Relaxed structures: Pmmn Cu3Al(100) on P3112 V6C5(0001)

2 cells of Cu3Al(100) on 2 of V6C5(0001), with [010] along [11-20]; the film is strained by −0.4% and −2.3% in the plane and +0.8% along its normal. The learned potential PET-MAD placed the film on the substrate, for up to three pairs of terminations. DFT then relaxed up to 6 Å on each side of the interface, with the rest of the substrate held and the rest of the film rigid, and the same atoms of each slab alone.

The interface (12 Al, 30 C, 36 Cu and 36 V atoms), relaxed in r2SCAN+rVV10:
114
Lattice="5.0746 0 0 0 8.7895 0 0 0 40.32" pbc="T T F"
C 1.678 1.011 7.256
C 4.215 5.405 7.256
V 3.241 0.992 8.354
V 3.451 4.042 8.353
V 0.703 5.387 8.354
V 0.913 8.437 8.353
V 0.9 2.354 8.456
V 3.437 6.749 8.456
C 5.073 0.986 9.464
C 2.537 2.451 9.464
C 0 3.914 9.453
C 2.536 5.381 9.464
C 0 6.846 9.464
C 2.537 8.309 9.453
V 4.119 2.45 10.615
V 1.745 4.01 10.615
V 1.581 6.844 10.615
V 4.282 8.404 10.615
V 1.753 0.875 10.701
V 4.29 5.27 10.701
C 3.393 0.968 11.854
C 3.389 3.898 11.854
C 0.856 5.363 11.854
C 0.852 8.293 11.854
V 5.005 0.863 13.071
V 2.672 2.443 13.06
V 5.014 4.011 13.145
V 2.468 5.258 13.071
V 0.135 6.838 13.06
V 2.476 8.406 13.145
C 1.692 0.977 14.238
C 4.25 2.454 14.238
C 1.673 3.896 14.238
C 4.229 5.372 14.238
C 1.713 6.849 14.238
C 4.211 8.291 14.238
V 0.906 2.336 15.331
V 3.443 6.731 15.331
V 3.452 1.092 15.416
V 3.25 3.903 15.404
V 0.915 5.487 15.416
V 0.713 8.298 15.404
C 0.006 0.989 16.618
C 2.537 2.448 16.62
C 2.543 5.383 16.618
C 5.072 6.845 16.619
V 1.628 1.089 17.843
V 1.821 3.909 17.815
V 4.162 5.485 17.84
V 4.359 8.307 17.82
V 4.17 2.342 17.885
V 1.631 6.738 17.882
C 3.384 0.979 19.016
C 0.829 2.463 19
C 3.382 3.897 19.015
C 0.846 5.378 19.009
C 3.362 6.86 18.995
C 0.844 8.294 19.013
V 0.068 3.957 20.035
V 2.604 8.34 20.041
V 5.068 0.891 20.135
V 2.44 2.489 20.137
V 2.524 5.28 20.135
V 4.97 6.885 20.136
C 1.664 3.923 21.299
C 4.211 8.306 21.302
Cu 1.689 0.962 22.409
Cu 4.191 5.354 22.388
Cu 2.918 7.486 22.533
Cu 4.126 1.004 22.58
Al 0.371 3.054 22.579
Cu 2.985 3.208 22.584
Cu 1.593 5.421 22.574
Al 0.476 7.607 22.644
Cu 4.22 3.921 24.638
Al 2.936 6.082 24.65
Cu 0.406 1.669 24.654
Al 2.921 1.722 24.667
Cu 1.65 3.908 24.671
Cu 0.377 6.09 24.658
Cu 1.681 8.316 24.659
Cu 4.196 8.295 24.678
Cu 1.668 0.973 26.764
Cu 4.193 0.976 26.761
Al 0.388 3.176 26.751
Cu 2.932 3.187 26.762
Cu 1.663 5.371 26.76
Cu 4.193 5.369 26.76
Al 0.39 7.574 26.755
Cu 2.923 7.576 26.765
Cu 0.39 1.709 28.861
Al 2.927 1.704 28.858
Cu 1.657 3.909 28.858
Cu 4.199 3.912 28.86
Cu 0.39 6.104 28.861
Al 2.927 6.099 28.858
Cu 1.657 8.304 28.858
Cu 4.199 8.307 28.86
Cu 1.666 0.982 30.943
Cu 4.185 0.979 30.945
Cu 2.924 3.172 30.942
Cu 1.666 5.377 30.943
Cu 4.185 5.374 30.945
Cu 2.924 7.567 30.942
Al 0.385 3.185 30.951
Al 0.385 7.58 30.951
Cu 0.394 1.705 33.036
Cu 1.663 3.902 33.04
Cu 4.203 3.902 33.041
Cu 0.394 6.1 33.036
Cu 1.663 8.297 33.04
Cu 4.203 8.297 33.041
Al 2.931 1.709 33.134
Al 2.931 6.104 33.134

The strained slab of Pmmn Cu3Al(100) alone (12 Al and 36 Cu atoms), relaxed in r2SCAN+rVV10:
48
Lattice="5.0746 0 0 0 8.7895 0 0 0 24" pbc="T T F"
Al 0.394 3.176 6.627
Al 0.394 7.57 6.627
Cu 1.661 0.99 6.753
Cu 4.202 0.99 6.753
Cu 2.931 3.184 6.754
Cu 1.661 5.385 6.753
Cu 4.201 5.385 6.753
Cu 2.931 7.579 6.754
Cu 1.648 3.932 8.836
Cu 4.213 3.933 8.836
Cu 1.647 8.327 8.836
Cu 4.213 8.327 8.836
Cu 0.393 1.738 8.867
Al 2.93 1.729 8.852
Cu 0.393 6.133 8.867
Al 2.93 6.123 8.852
Cu 1.666 0.999 10.945
Cu 4.194 0.999 10.945
Cu 2.93 3.211 10.935
Cu 1.666 5.393 10.945
Cu 4.194 5.393 10.945
Cu 2.93 7.606 10.935
Al 0.392 3.201 10.961
Al 0.392 7.596 10.961
Cu 0.392 1.722 13.047
Al 2.929 1.718 13.045
Cu 1.659 3.923 13.044
Cu 4.2 3.925 13.046
Cu 0.392 6.117 13.047
Al 2.929 6.112 13.045
Cu 1.659 8.317 13.044
Cu 4.2 8.32 13.046
Cu 1.667 0.995 15.13
Cu 4.187 0.993 15.132
Al 0.387 3.198 15.138
Cu 2.925 3.185 15.129
Cu 1.667 5.39 15.13
Cu 4.187 5.387 15.132
Al 0.387 7.593 15.138
Cu 2.925 7.58 15.129
Cu 0.395 1.718 17.222
Cu 1.665 3.916 17.227
Cu 4.205 3.915 17.228
Cu 0.395 6.113 17.222
Cu 1.665 8.31 17.227
Cu 4.205 8.31 17.228
Al 2.933 1.722 17.321
Al 2.933 6.117 17.321
